Relaxed point defects in Sr2HfO4 (P42/ncm)

Each is one defect in a periodic cell, named by the atoms that it adds and removes. Nearby atoms may have rearranged, and its site needn't be the most stable one. Unless it was free, the lattice is the bulk crystal's, which may come from another functional.

Na in place of one Sr atom (Hf16NaO64Sr31, charge +2, atomic moments summing to 0.9 μB), loosely relaxed in r2SCAN:
112
Lattice="11.6418 0 0 0 11.6418 0 0 0 12.5753" pbc="T T T"
O 10.149 1.48 0.023
Hf 11.622 2.906 0.039
O 7.256 4.356 0.037
Hf 8.692 5.824 0.017
O 4.318 7.298 0.041
O 10.14 7.287 0.021
Hf 5.789 8.734 0.042
Hf 11.605 8.73 0.047
Hf 2.868 11.634 0.023
Hf 8.718 0.002 0.066
O 7.256 10.184 0.051
O 4.351 4.376 0.252
O 10.166 4.381 0.29
O 10.186 10.204 0.335
O 4.33 10.196 0.381
Na 11.591 0.219 1.549
Sr 5.879 0.079 1.872
Sr 8.62 2.842 1.867
Sr 2.803 3.083 1.896
Sr 0.056 5.837 1.851
Sr 5.86 5.892 1.874
Sr 2.811 8.606 1.883
Sr 8.631 8.652 1.883
O 2.649 5.929 2.047
O 8.444 0.266 2.093
O 3.244 0.587 2.14
O 5.966 2.675 2.053
O 0.229 2.868 2.084
O 8.457 6.056 2.065
O 0.255 8.422 2.059
O 6.063 8.455 2.075
O 2.138 11.242 2.158
O 8.88 3.204 4.246
O 3.144 3.246 4.275
O 5.576 5.615 4.298
O 11.364 5.721 4.27
O 3.197 8.822 4.26
O 8.986 9.001 4.269
O 5.718 11.342 4.272
Sr 5.715 3.016 4.447
Sr 11.528 3.083 4.444
Sr 8.738 5.735 4.445
Sr 11.532 8.526 4.435
Sr 5.727 8.733 4.445
Sr 8.52 11.539 4.449
Sr 2.989 5.791 4.454
Sr 3.066 11.495 4.504
O 1.407 1.39 5.855
O 7.237 1.446 6.043
O 10.199 1.361 6.012
O 7.269 7.273 6.021
O 1.323 10.183 5.981
O 1.438 7.241 6.062
O 4.334 1.446 6.251
Hf 2.876 2.901 6.282
Hf 8.72 2.877 6.28
O 1.398 4.331 6.311
Hf 11.607 5.795 6.336
Hf 2.861 8.726 6.299
Hf 8.713 8.728 6.313
Hf 5.782 11.628 6.324
O 7.258 4.334 6.373
Hf 5.798 5.814 6.353
O 4.333 7.289 6.419
O 10.165 7.271 6.359
O 7.238 10.168 6.375
Hf 0.005 0.012 6.501
O 10.185 10.226 6.549
O 10.179 4.323 6.578
O 4.332 4.358 6.646
O 4.268 10.232 6.563
Sr 5.903 2.829 8.146
Sr 8.556 0.018 8.207
Sr 2.948 0.077 8.237
Sr 0.048 2.945 8.226
Sr 2.802 5.909 8.158
Sr 8.636 5.906 8.175
Sr 5.896 8.646 8.186
Sr 11.627 8.579 8.198
O 2.609 2.605 8.325
O 8.623 2.554 8.321
O 2.526 8.654 8.332
O 5.958 0.235 8.372
O 0.272 0.261 8.385
O 0.198 6.004 8.38
O 6.093 6.084 8.376
O 8.521 8.535 8.366
O 5.602 3.158 10.516
O 3.162 5.613 10.508
O 8.929 5.559 10.545
O 11.389 3.138 10.562
O 5.547 8.991 10.562
O 11.319 8.951 10.551
O 3.147 11.428 10.595
O 8.928 11.4 10.57
Sr 2.96 2.996 10.728
Sr 8.799 2.955 10.74
Sr 5.733 5.744 10.738
Sr 2.967 8.792 10.73
Sr 11.512 5.736 10.774
Sr 8.764 8.819 10.771
Sr 5.759 11.554 10.778
Sr 11.502 11.558 10.797
O 7.253 1.453 12.31
O 1.408 7.253 12.274
O 7.231 7.266 12.286
O 1.421 1.426 12.393
O 1.46 10.126 12.393
O 4.35 1.454 12.454
O 1.448 4.355 12.508
Hf 2.883 5.835 12.542
Hf 5.801 2.914 12.574

Na in place of one Sr atom (Hf32NaO128Sr63, charge -1), relaxed in r2SCAN:
224
Lattice="-11.6418 -11.6418 0 11.6418 -11.6418 0 0 -11.6418 12.5753" pbc="T T T"
O -1.492 -21.79 0.003
Hf 0.004 -20.397 0.03
O -1.46 -16.007 0
Hf -0.003 -14.559 0.002
Hf 5.822 -14.55 -0.001
O -10.147 -13.135 0.003
O -4.364 -13.102 0.001
O 1.451 -13.099 0.001
Hf -8.755 -11.638 0.03
Hf -2.918 -11.645 0.002
Hf 8.752 -11.643 0.043
O -1.457 -10.191 0.001
Hf -2.908 -5.82 -0.001
Hf -0.001 -2.89 0.043
O -1.457 -18.912 0.294
O 4.369 -18.915 0.299
O -7.269 -13.1 0.293
O -1.458 -13.1 0.317
O 4.357 -13.103 0.311
O 10.149 -13.135 0.304
O -1.46 -7.285 0.311
O 4.363 -7.279 0.294
Sr -2.994 -20.453 1.855
Sr 2.841 -20.444 1.861
Sr -5.751 -17.394 1.853
Sr 0.084 -17.432 1.859
Sr 5.894 -17.39 1.854
Sr -8.81 -14.636 1.854
Sr -2.994 -14.637 1.858
Sr 2.831 -14.641 1.855
Sr 8.649 -14.636 1.858
Sr -5.791 -11.559 1.859
Sr 0.078 -11.565 1.857
Sr 5.88 -11.557 1.857
Sr -2.998 -8.811 1.855
Sr 2.838 -8.804 1.855
Sr 0.086 -5.762 1.858
Na 0.204 -23.071 1.978
O 2.67 -17.225 2.043
O 0.251 -14.807 2.05
O -3.164 -11.391 2.05
O 2.662 -11.393 2.047
O -5.583 -8.973 2.043
O 0.249 -8.981 2.047
O 6.046 -8.958 2.048
O 2.685 -5.596 2.048
O 0.29 -20.468 2.053
O -3.162 -17.222 2.05
O -5.58 -14.804 2.05
O 6.06 -14.808 2.051
O -8.823 -11.351 2.052
O 8.389 -11.381 2.052
O -3.166 -5.582 2.051
O 0.261 -3.255 2.052
O -2.657 -20.13 4.236
O 3.161 -20.122 4.247
O -6.071 -17.713 4.237
O -0.249 -17.705 4.245
O 5.569 -17.716 4.237
O -8.489 -14.298 4.236
O -2.661 -14.303 4.238
O 3.15 -14.306 4.237
O 8.993 -14.291 4.229
O -6.063 -11.891 4.245
O -0.246 -11.888 4.241
O 5.544 -11.889 4.238
O -2.664 -8.492 4.237
O 3.154 -8.488 4.239
O -0.247 -6.099 4.238
O -0.214 -23.498 4.253
Sr -0.064 -26.059 4.386
Sr 2.964 -23.352 4.413
Sr -2.776 -23.349 4.387
Sr -5.902 -20.297 4.427
Sr -0.068 -20.32 4.413
Sr 5.741 -20.299 4.425
Sr -8.655 -17.544 4.427
Sr -2.828 -17.545 4.425
Sr 2.985 -17.542 4.425
Sr 8.816 -17.547 4.424
Sr -5.903 -14.47 4.425
Sr -0.077 -14.48 4.426
Sr 5.737 -14.468 4.424
Sr -2.838 -11.719 4.426
Sr 2.98 -11.718 4.427
Sr -0.076 -8.663 4.427
O -4.363 -21.83 5.966
O 1.463 -21.821 5.998
O -10.188 -16.005 5.966
O -4.364 -16.007 5.972
O 1.457 -16.008 5.978
O 7.279 -16.005 5.962
O -4.366 -10.186 5.978
O 1.454 -10.189 5.984
O 1.459 -24.737 6.301
Hf 0.004 -23.281 6.277
Hf 5.819 -23.284 6.29
O -7.273 -21.825 6.29
O -1.453 -21.825 6.301
O 4.37 -21.824 6.293
Hf -2.908 -20.376 6.286
Hf 2.915 -20.369 6.294
O -10.183 -18.916 6.291
O -4.364 -18.918 6.283
O 1.459 -18.914 6.293
O 7.279 -18.916 6.285
Hf -5.82 -17.462 6.285
Hf 0 -17.465 6.29
Hf 5.824 -17.46 6.284
O -7.275 -16.007 6.282
O -1.455 -16.007 6.29
O 4.368 -16.005 6.285
O 10.185 -16.009 6.277
Hf -8.733 -14.55 6.286
Hf -2.909 -14.551 6.29
Hf 2.91 -14.551 6.29
Hf 8.738 -14.546 6.274
O -4.364 -13.097 6.291
O 1.454 -13.097 6.29
O 7.275 -13.099 6.277
Hf -0.002 -11.644 6.296
Hf 5.825 -11.642 6.279
O -1.455 -10.188 6.29
Hf -2.909 -8.733 6.29
Hf 2.909 -8.733 6.291
Hf 0.001 -5.818 6.279
O -1.452 -24.736 6.598
O 4.368 -24.742 6.604
O -7.275 -18.918 6.597
O -1.457 -18.916 6.604
O 4.371 -18.913 6.604
O 10.187 -18.919 6.6
O -1.455 -13.098 6.602
O 4.365 -13.097 6.6
Sr 0.075 -26.271 8.144
Sr -2.986 -23.209 8.144
Sr 2.827 -23.203 8.149
Sr -5.741 -20.453 8.146
Sr 0.082 -20.458 8.149
Sr 5.902 -20.453 8.149
Sr -8.811 -17.383 8.146
Sr 2.831 -17.382 8.149
Sr 8.659 -17.381 8.145
Sr 5.904 -14.625 8.145
Sr -2.986 -17.383 8.151
Sr -5.741 -14.629 8.151
Sr 0.078 -14.625 8.164
Sr -2.982 -11.564 8.163
Sr 2.829 -11.566 8.158
Sr 0.077 -8.813 8.158
O 0.245 -28.858 8.333
O -3.154 -26.439 8.328
O 2.662 -26.45 8.335
O -5.573 -23.039 8.333
O 0.251 -23.033 8.346
O 6.075 -23.037 8.34
O -8.979 -20.622 8.337
O -3.165 -20.623 8.335
O 2.67 -20.614 8.344
O 8.485 -20.622 8.337
O -5.568 -17.21 8.331
O 0.247 -17.209 8.34
O 6.076 -17.208 8.332
O -3.154 -14.797 8.34
O 2.662 -14.799 8.337
O 0.24 -11.403 8.347
O -0.243 -31.774 10.528
O -2.671 -29.347 10.52
O 3.174 -29.341 10.514
O -6.062 -25.955 10.519
O -0.252 -25.945 10.526
O 5.569 -25.949 10.524
O -8.491 -23.527 10.528
O -2.662 -23.536 10.526
O 3.159 -23.538 10.524
O 8.974 -23.52 10.541
O -6.056 -20.11 10.514
O -0.254 -20.124 10.524
O 5.569 -20.124 10.518
O -2.666 -17.716 10.524
O 3.161 -17.716 10.518
O -0.236 -14.309 10.541
Sr -0.082 -29.207 10.721
Sr -2.836 -26.119 10.713
Sr 2.99 -26.121 10.714
Sr -5.923 -23.365 10.72
Sr -0.083 -23.367 10.716
Sr 5.762 -23.363 10.723
Sr -8.66 -20.302 10.72
Sr -2.837 -20.294 10.714
Sr 2.991 -20.293 10.719
Sr 8.824 -20.311 10.727
Sr -5.895 -17.538 10.712
Sr -0.08 -17.521 10.723
Sr 5.744 -17.54 10.712
Sr -2.814 -14.456 10.733
Sr 2.973 -14.46 10.727
Sr -0.078 -11.72 10.759
O -4.367 -27.651 12.264
O 1.456 -27.647 12.259
O -10.173 -21.815 12.266
O -4.363 -21.828 12.259
O 1.45 -21.834 12.259
O 7.266 -21.831 12.262
O -4.364 -16.007 12.267
O 1.453 -16.018 12.262
O 1.456 -30.551 12.531
O -7.267 -21.828 12.529
Hf -2.91 -29.109 12.572
Hf 2.908 -29.109 12.562
O 4.365 -27.649 12.571
Hf -5.825 -26.194 12.572
O 7.265 -24.734 12.573
Hf 2.907 -23.287 12.57
O 4.359 -21.829 12.57
Hf -5.825 -20.376 12.562
Hf -0.003 -20.377 12.57
Hf 5.823 -20.378 12.567
O -4.365 -18.919 12.571
O 1.456 -18.925 12.571
O 7.272 -18.918 12.572
Hf 2.906 -17.461 12.566
O -1.45 -16.019 12.573
O 4.366 -16.011 12.571

Bi in place of one Hf atom (BiHf15O64Sr32, charge +1), loosely relaxed in r2SCAN:
112
Lattice="11.6418 0 0 0 11.6418 0 0 0 12.5753" pbc="T T T"
Hf 11.64 2.91 0.002
O 1.456 4.36 0.002
Hf 2.912 11.639 0
O 4.367 4.365 0.314
O 10.188 4.365 0.313
O 4.367 10.187 0.31
O 10.196 10.195 0.299
Sr 0.084 0.081 1.845
Sr 5.904 0.08 1.845
Sr 0.082 5.903 1.844
Sr 2.835 2.832 1.859
Sr 8.646 2.829 1.854
Sr 5.904 5.902 1.86
Sr 2.833 8.645 1.855
Sr 8.656 8.654 1.86
O 2.66 0.242 2.049
O 8.483 0.24 2.043
O 0.244 2.655 2.05
O 6.069 2.655 2.041
O 2.66 6.07 2.043
O 8.486 6.077 2.043
O 0.244 8.48 2.041
O 6.076 8.486 2.044
O 3.18 3.176 4.231
O 8.962 3.172 4.238
O 5.582 5.577 4.243
O 11.387 5.617 4.233
O 3.162 8.965 4.241
O 11.36 11.344 4.24
O 5.614 11.384 4.235
O 8.99 8.985 4.263
Sr 5.749 2.995 4.404
Sr 11.544 3.048 4.399
Sr 2.999 5.745 4.405
Sr 8.801 5.748 4.41
Sr 11.557 8.721 4.404
Sr 5.747 8.798 4.411
Sr 3.048 11.542 4.4
Sr 8.728 11.551 4.405
O 1.464 1.456 5.857
O 7.274 1.456 5.98
O 1.461 7.269 5.984
O 7.281 7.275 5.97
O 4.357 1.444 6.27
O 10.173 1.472 6.268
Hf 2.929 2.927 6.268
Hf 8.707 2.934 6.283
O 1.441 4.35 6.264
O 7.271 4.365 6.289
Hf 0 5.819 6.284
Hf 5.821 5.819 6.286
O 4.371 7.273 6.283
O 10.2 7.288 6.306
Hf 2.936 8.705 6.288
Hf 8.712 8.71 6.303
O 1.469 10.166 6.299
O 7.286 10.194 6.299
Bi 0 11.639 6.283
Hf 5.821 11.64 6.286
O 4.361 4.363 6.601
O 10.182 4.369 6.588
O 4.369 10.183 6.591
O 10.179 10.182 6.709
Sr 2.913 0.086 8.163
Sr 8.596 0.095 8.169
Sr 5.895 2.839 8.159
Sr 0.084 2.916 8.166
Sr 2.843 5.889 8.16
Sr 8.644 5.892 8.165
Sr 0.097 8.593 8.169
Sr 5.894 8.642 8.165
O 0.281 0.293 8.327
O 6.03 0.254 8.337
O 2.65 2.65 8.307
O 8.481 2.671 8.329
O 0.256 6.022 8.337
O 6.062 6.061 8.329
O 2.679 8.466 8.333
O 8.463 8.462 8.34
O 5.566 3.152 10.526
O 11.399 3.156 10.529
O 3.154 5.564 10.527
O 8.982 5.569 10.528
O 5.574 8.981 10.528
O 11.402 8.981 10.52
O 3.156 11.399 10.526
O 8.982 11.398 10.521
Sr 2.986 2.985 10.709
Sr 8.811 2.994 10.716
Sr 5.737 5.734 10.711
Sr 11.559 5.734 10.727
Sr 2.998 8.81 10.717
Sr 8.811 8.808 10.711
Sr 5.736 11.557 10.725
Sr 11.557 11.556 10.724
O 1.445 1.443 12.271
O 7.275 1.452 12.259
O 1.454 7.274 12.259
O 7.275 7.273 12.256
Hf 8.731 0 12.57
O 10.192 1.449 12.571
O 4.362 1.454 12.572
Hf 5.818 2.911 12.572
O 7.277 4.363 12.573
Hf 2.913 5.816 12.573
Hf 8.729 5.821 12.574
O 4.365 7.275 12.572
O 10.186 7.278 12.569
Hf 0.001 8.729 12.569
Hf 5.823 8.727 12.573
O 1.45 10.19 12.574
O 7.28 10.184 12.57

Bi in place of one Hf atom (BiHf15O64Sr32, charge -1), loosely relaxed in r2SCAN:
112
Lattice="11.6418 0 0 0 11.6418 0 0 0 12.5753" pbc="T T T"
O 4.365 1.453 0
Hf 11.639 2.917 0.002
O 1.455 4.364 0.005
Hf 8.733 5.825 -0.001
Hf 5.827 8.731 0
O 1.457 10.183 0
Hf 2.918 11.637 0
O 4.367 4.365 0.328
O 10.179 4.365 0.332
O 4.366 10.178 0.331
O 10.186 10.184 0.309
Sr 0.088 0.084 1.831
Sr 5.89 0.078 1.863
Sr 2.833 2.831 1.877
Sr 8.636 2.832 1.857
Sr 0.082 5.887 1.859
Sr 5.911 5.909 1.851
Sr 2.831 8.636 1.858
Sr 8.666 8.665 1.881
O 2.69 0.242 2.05
O 8.442 0.249 2.032
O 6.079 2.65 2.03
O 2.656 6.079 2.033
O 8.481 6.101 2.037
O 0.248 8.435 2.03
O 6.097 8.478 2.04
O 0.242 2.685 2.051
O 11.205 11.18 4.03
O 8.873 3.243 4.216
O 3.304 3.3 4.173
O 5.633 5.628 4.218
O 11.359 5.63 4.233
O 3.218 8.889 4.225
O 5.62 11.357 4.233
O 8.927 8.919 4.306
Sr 5.79 3.031 4.398
Sr 11.486 3.04 4.42
Sr 3.034 5.786 4.401
Sr 8.782 5.802 4.429
Sr 5.796 8.78 4.432
Sr 11.53 8.755 4.406
Sr 3.039 11.488 4.422
Sr 8.77 11.526 4.406
O 1.563 1.559 5.635
O 7.24 1.479 5.983
O 1.482 7.24 5.988
O 7.265 7.26 6.016
O 4.359 1.441 6.233
O 10.072 1.564 6.244
Hf 2.929 2.928 6.18
O 1.439 4.356 6.224
Hf 8.683 2.958 6.28
O 7.244 4.388 6.291
Hf -0.001 5.82 6.287
Hf 5.821 5.819 6.286
O 4.399 7.248 6.281
O 10.2 7.281 6.346
Hf 2.961 8.68 6.29
O 1.574 10.075 6.331
O 7.285 10.199 6.336
Bi 0.001 11.639 6.281
Hf 5.821 11.64 6.286
Hf 8.713 8.71 6.392
O 4.376 4.379 6.557
O 10.162 4.398 6.584
O 4.404 10.158 6.587
O 10.082 10.079 6.93
Sr 8.608 0.15 8.147
Sr 5.844 2.858 8.137
Sr 2.863 5.838 8.141
Sr 0.156 8.6 8.147
Sr 2.868 0.112 8.161
Sr 0.108 2.878 8.163
Sr 8.61 5.852 8.168
Sr 5.85 8.607 8.17
O 6.025 0.282 8.338
O 2.71 2.715 8.264
O 8.422 2.747 8.346
O 0.286 6.011 8.339
O 6.012 6.011 8.354
O 8.339 8.34 8.399
O 2.771 8.396 8.356
O 0.432 0.452 8.538
O 5.544 3.157 10.53
O 11.393 3.201 10.54
O 3.161 5.537 10.533
O 8.986 5.557 10.536
O 5.565 8.988 10.539
O 11.403 8.955 10.519
O 3.199 11.391 10.537
O 8.953 11.398 10.52
Sr 2.975 2.973 10.687
Sr 8.81 3.001 10.713
Sr 5.73 5.726 10.719
Sr 11.561 5.749 10.711
Sr 3.008 8.808 10.715
Sr 8.81 8.809 10.695
Sr 5.752 11.559 10.708
Sr 11.554 11.555 10.74
O 7.275 1.46 12.239
O 1.463 7.274 12.237
O 7.274 7.273 12.24
O 1.457 1.455 12.262
Hf 8.724 0.001 12.57
O 10.184 1.456 12.571
Hf 5.815 2.907 12.57
O 7.273 4.366 12.572
Hf 2.908 5.813 12.571
O 4.369 7.271 12.571
O 10.187 7.274 12.562
Hf 0.003 8.721 12.568
O 7.277 10.186 12.569

Bi in place of one Hf atom (BiHf15O64Sr32, atomic moments summing to 0.9 μB), relaxed in r2SCAN:
112
Lattice="11.6418 0 0 0 11.6418 0 0 0 12.5753" pbc="T T T"
O 1.459 4.357 0.001
O 4.37 4.361 0.32
O 10.188 4.362 0.319
O 4.37 10.18 0.318
O 10.195 10.187 0.306
Sr 0.093 0.082 1.83
Sr 5.902 0.072 1.852
Sr 2.836 2.827 1.864
Sr 8.642 2.826 1.853
Sr 0.085 5.894 1.85
Sr 5.91 5.9 1.852
Sr 2.833 8.637 1.855
Sr 8.66 8.652 1.867
O 2.679 0.238 2.044
O 8.47 0.239 2.04
O 6.075 2.646 2.033
O 0.244 2.666 2.047
O 2.66 6.072 2.035
O 8.486 6.083 2.036
O 0.245 8.457 2.036
O 6.086 8.476 2.039
O 11.295 11.259 4.127
O 3.246 3.235 4.199
O 8.92 3.21 4.224
O 5.61 5.597 4.226
O 11.374 5.616 4.231
O 3.196 8.925 4.231
O 5.616 11.367 4.23
O 8.962 8.948 4.278
Sr 5.772 3.01 4.398
Sr 11.519 3.038 4.408
Sr 3.021 5.761 4.4
Sr 8.793 5.773 4.414
Sr 11.545 8.73 4.408
Sr 5.774 8.786 4.419
Sr 3.046 11.512 4.407
Sr 8.754 11.531 4.411
O 1.527 1.507 5.75
O 7.263 1.46 5.976
O 1.475 7.249 5.981
O 7.276 7.26 5.987
O 4.367 1.444 6.249
O 10.12 1.524 6.249
Hf 2.932 2.924 6.223
O 1.444 4.351 6.239
Hf 8.696 2.942 6.278
O 7.256 4.372 6.289
Hf 0.003 5.816 6.284
Hf 5.822 5.816 6.283
O 4.389 7.259 6.277
O 10.201 7.277 6.325
Hf 2.951 8.688 6.287
Hf 8.715 8.706 6.342
O 1.527 10.106 6.313
O 7.281 10.186 6.315
Bi 0.001 11.636 6.279
Hf 5.824 11.636 6.283
O 4.37 4.37 6.58
O 10.174 4.38 6.585
O 4.384 10.17 6.591
O 10.122 10.12 6.81
Sr 5.872 2.844 8.146
Sr 2.854 5.86 8.148
Sr 2.892 0.1 8.155
Sr 8.606 0.118 8.155
Sr 0.1 2.892 8.155
Sr 8.627 5.87 8.165
Sr 0.127 8.591 8.155
Sr 5.875 8.62 8.165
O 6.034 0.264 8.335
O 2.682 2.681 8.286
O 8.451 2.704 8.335
O 0.273 6.012 8.338
O 6.039 6.034 8.34
O 2.726 8.423 8.342
O 0.35 0.365 8.433
O 8.402 8.396 8.367
O 5.56 3.151 10.526
O 11.4 3.171 10.528
O 3.162 5.549 10.528
O 8.99 5.558 10.529
O 5.572 8.981 10.531
O 11.404 8.964 10.518
O 3.176 11.392 10.525
O 8.969 11.394 10.52
Sr 2.985 2.978 10.697
Sr 8.812 2.993 10.711
Sr 5.738 5.725 10.713
Sr 11.565 5.735 10.717
Sr 3.006 8.805 10.712
Sr 8.812 8.803 10.701
Sr 11.555 11.548 10.733
Sr 5.744 11.553 10.714
O 7.276 1.45 12.248
O 1.46 7.269 12.246
O 7.275 7.268 12.245
O 1.451 1.443 12.258
O 4.364 1.451 12.569
O 10.188 1.45 12.568
Hf 0.001 2.91 12.573
Hf 5.819 2.906 12.569
O 7.279 4.359 12.571
Hf 2.914 5.811 12.57
Hf 8.733 5.819 12.57
O 4.368 7.271 12.569
O 10.187 7.273 12.563
Hf 0.004 8.721 12.567
Hf 5.827 8.726 12.572
O 1.457 10.181 12.571
O 7.282 10.179 12.568
Hf 2.917 11.634 12.57
Hf 8.729 11.638 12.57

Ti in place of one Hf atom (Hf15O64Sr32Ti), loosely relaxed in r2SCAN:
112
Lattice="11.6418 0 0 0 11.6418 0 0 0 12.5753" pbc="T T T"
Hf 5.822 2.908 -0.001
Hf 0.001 8.732 0.002
O 7.279 10.183 -0.001
Hf 8.733 11.639 0.002
O 4.367 4.365 0.308
O 10.19 4.364 0.305
O 4.365 10.187 0.303
O 10.189 10.187 0.319
Sr 0.085 0.08 1.868
Sr 5.905 0.079 1.871
Sr 2.824 2.821 1.861
Sr 8.657 2.825 1.865
Sr 0.082 5.905 1.871
Sr 5.9 5.9 1.87
Sr 8.65 8.648 1.86
Sr 2.826 8.654 1.865
O 2.65 0.245 2.041
O 0.247 2.647 2.041
O 6.064 2.662 2.049
O 2.666 6.062 2.049
O 8.488 6.058 2.047
O 6.059 8.488 2.047
O 8.506 0.246 2.053
O 0.247 8.503 2.053
O 9.011 3.125 4.242
O 5.551 5.548 4.247
O 11.413 5.537 4.243
O 3.127 9.01 4.243
O 9.006 9.001 4.213
O 5.537 11.412 4.242
O 3.105 3.102 4.264
O 11.482 11.476 4.319
Sr 11.595 2.931 4.437
Sr 5.721 2.969 4.431
Sr 2.971 5.72 4.432
Sr 8.833 5.713 4.42
Sr 5.716 8.831 4.421
Sr 11.588 8.867 4.445
Sr 2.932 11.593 4.435
Sr 8.871 11.582 4.445
O 7.286 1.448 5.963
O 1.452 7.281 5.964
O 7.284 7.279 5.954
O 1.415 1.41 6.068
Hf 8.745 8.742 6.244
O 7.275 10.18 6.249
Ti 0.003 0 6.281
O 10.232 1.409 6.281
O 4.366 1.457 6.321
Hf 2.898 2.897 6.327
Hf 8.752 2.889 6.284
O 1.457 4.362 6.318
O 7.285 4.35 6.287
Hf 0.001 5.82 6.287
Hf 5.821 5.819 6.286
O 4.356 7.286 6.284
O 10.184 7.274 6.252
Hf 2.891 8.748 6.284
O 1.411 10.228 6.286
Hf 5.821 11.64 6.285
O 10.225 10.224 6.501
O 4.356 4.358 6.618
O 10.19 4.357 6.606
O 4.356 10.19 6.607
Sr 8.713 0.047 8.134
Sr 2.768 0.055 8.126
Sr 0.054 2.768 8.124
Sr 8.67 5.92 8.138
Sr 0.05 8.709 8.134
Sr 5.922 8.667 8.138
O 0.155 0.156 8.249
Sr 5.929 2.808 8.15
Sr 2.808 5.93 8.15
O 6.105 0.227 8.327
O 8.519 2.629 8.327
O 0.229 6.101 8.329
O 6.089 6.087 8.325
O 2.633 8.518 8.327
O 8.536 8.536 8.307
O 2.634 2.634 8.356
O 11.394 3.135 10.517
O 5.583 3.153 10.523
O 3.155 5.578 10.523
O 8.979 5.574 10.521
O 5.576 8.977 10.52
O 11.393 8.993 10.53
O 3.137 11.391 10.518
O 8.996 11.392 10.53
Sr 2.991 2.987 10.709
Sr 8.817 2.981 10.705
Sr 5.741 5.74 10.702
Sr 11.563 5.736 10.698
Sr 2.983 8.811 10.705
Sr 8.816 8.815 10.709
Sr 5.739 11.56 10.698
Sr 11.562 11.559 10.702
O 1.453 1.451 12.252
O 7.277 1.451 12.267
O 1.452 7.274 12.266
O 7.275 7.273 12.262
Hf 2.908 -0.001 12.569
O 4.363 1.455 12.569
O 10.187 1.453 12.573
Hf 0.001 2.906 12.569
O 1.457 4.361 12.571
O 7.276 4.364 12.572
Hf 2.91 5.821 12.574
Hf 8.732 5.818 12.571
O 4.366 7.275 12.572
O 10.185 7.277 12.574
Hf 5.82 8.73 12.57
O 1.455 10.185 12.573

Ti in place of one Hf atom (Hf15O64Sr32Ti, charge +2), loosely relaxed in r2SCAN:
112
Lattice="11.6418 0 0 0 11.6418 0 0 0 12.5753" pbc="T T T"
O 7.273 4.355 0.014
Hf 8.718 5.821 0.014
O 4.355 7.273 0.014
O 10.168 7.279 0.025
Hf 5.821 8.718 0.014
Hf 11.631 8.713 0.005
O 7.279 10.168 0.025
Hf 8.713 11.631 0.005
O 4.362 4.362 0.293
O 10.182 4.357 0.299
O 4.357 10.182 0.299
O 10.205 10.205 0.301
Sr 0.083 0.083 1.831
Sr 5.898 0.082 1.839
Sr 8.638 2.82 1.834
Sr 0.083 5.898 1.839
Sr 2.819 8.639 1.834
Sr 2.832 2.833 1.85
Sr 5.886 5.886 1.865
Sr 8.675 8.676 1.915
O 2.651 0.248 2.033
O 8.485 0.243 2.049
O 0.247 2.65 2.033
O 6.038 2.651 2.039
O 2.651 6.039 2.039
O 0.242 8.484 2.049
O 8.481 6.08 2.063
O 6.079 8.48 2.063
O 9.004 3.127 4.222
O 11.414 5.63 4.242
O 3.128 9.004 4.222
O 5.63 11.415 4.242
O 3.102 3.101 4.273
O 5.529 5.53 4.251
O 11.383 11.384 4.296
Sr 8.763 0 4.404
Sr 5.731 2.973 4.404
Sr 11.603 3.061 4.388
Sr 2.972 5.73 4.404
Sr 8.826 5.66 4.393
Sr 0.001 8.763 4.404
Sr 5.661 8.827 4.393
O 9.146 9.146 4.352
Sr 3.06 11.602 4.388
O 7.285 7.285 5.86
Ti 0.109 0.109 6.037
O 1.422 1.422 6.009
O 7.295 1.484 6.003
O 1.484 7.295 6.003
O 10.312 1.472 6.22
O 1.472 10.312 6.22
Hf 5.862 0.008 6.284
O 4.368 1.445 6.29
Hf 2.921 2.921 6.323
Hf 8.767 2.91 6.265
O 1.445 4.368 6.29
O 7.294 4.369 6.267
Hf 5.797 5.797 6.277
Hf 0.008 5.862 6.284
O 4.369 7.293 6.267
O 10.275 7.417 6.32
Hf 8.637 8.637 6.275
Hf 2.91 8.767 6.265
O 7.417 10.275 6.32
O 10.168 4.432 6.554
O 4.432 10.167 6.554
O 4.355 4.355 6.66
O 10.529 10.529 7.119
Sr 2.981 0.024 8.113
Sr 0.025 2.981 8.113
O 11.328 11.328 8.134
Sr 8.61 0.128 8.197
Sr 5.955 2.832 8.153
Sr 8.652 5.857 8.187
Sr 2.831 5.955 8.153
Sr 0.128 8.61 8.197
Sr 5.857 8.653 8.187
O 5.997 0.249 8.34
O 2.552 2.552 8.322
O 8.577 2.69 8.319
O 0.249 5.997 8.34
O 6.098 6.098 8.3
O 8.471 8.471 8.298
O 2.691 8.577 8.319
O 11.386 3.111 10.499
O 5.585 3.157 10.51
O 3.158 5.585 10.51
O 8.97 5.579 10.538
O 5.579 8.969 10.538
O 11.38 8.956 10.537
O 3.112 11.386 10.499
O 8.957 11.38 10.538
Sr 2.97 2.971 10.687
Sr 8.812 3.001 10.735
Sr 5.738 5.738 10.706
Sr 11.549 5.725 10.735
Sr 3.001 8.813 10.735
Sr 8.79 8.79 10.708
Sr 5.726 11.549 10.735
Sr 11.498 11.497 10.757
O 1.425 1.425 12.249
O 7.265 1.444 12.268
O 1.444 7.265 12.268
O 7.262 7.262 12.267
O 4.348 1.452 12.54
O 1.452 4.349 12.54
O 10.183 1.437 12.565
Hf 5.808 2.91 12.561
Hf 11.637 2.9 12.559
Hf 2.91 5.808 12.561
O 1.437 10.182 12.564
Hf 2.899 11.636 12.559
